Relaxed structures: I4/mmm In(001) on P4/mmm FePt(101)

6 cells of In(001) on 5 of FePt(101), with [110] along [10-1]; the film is strained by −1.6% and −2.8% in the plane and +4.9% along its normal. The learned potential PET-MAD placed the film on the substrate, for up to three pairs of terminations. DFT then relaxed up to 6 Å on each side of the interface, with the rest of the substrate held and the rest of the film rigid, and the same atoms of each slab alone.

The strained slab of I4/mmm In(001) alone (In30), relaxed in r2SCAN+rVV10:
30
Lattice="0 4.6038 0 -13.636 0 0 0 0 23.04" pbc="T T F"
In -10.822 1.664 6.594
In -6.277 1.664 6.594
In -1.732 1.664 6.594
In -13.095 3.966 6.594
In -8.55 3.966 6.594
In -4.004 3.966 6.594
In -13.095 1.664 9.079
In -8.549 1.664 9.079
In -4.004 1.664 9.079
In -10.822 3.966 9.079
In -6.277 3.966 9.079
In -1.731 3.966 9.079
In -10.82 1.665 11.519
In -6.275 1.665 11.519
In -1.73 1.665 11.519
In -13.093 3.967 11.519
In -8.548 3.967 11.519
In -4.002 3.967 11.519
In -13.094 1.659 13.947
In -8.549 1.659 13.947
In -4.003 1.659 13.947
In -10.821 3.961 13.947
In -6.276 3.961 13.947
In -1.73 3.961 13.947
In -10.821 1.663 16.383
In -6.276 1.663 16.383
In -1.73 1.663 16.383
In -13.094 3.965 16.383
In -8.548 3.965 16.383
In -4.003 3.965 16.383
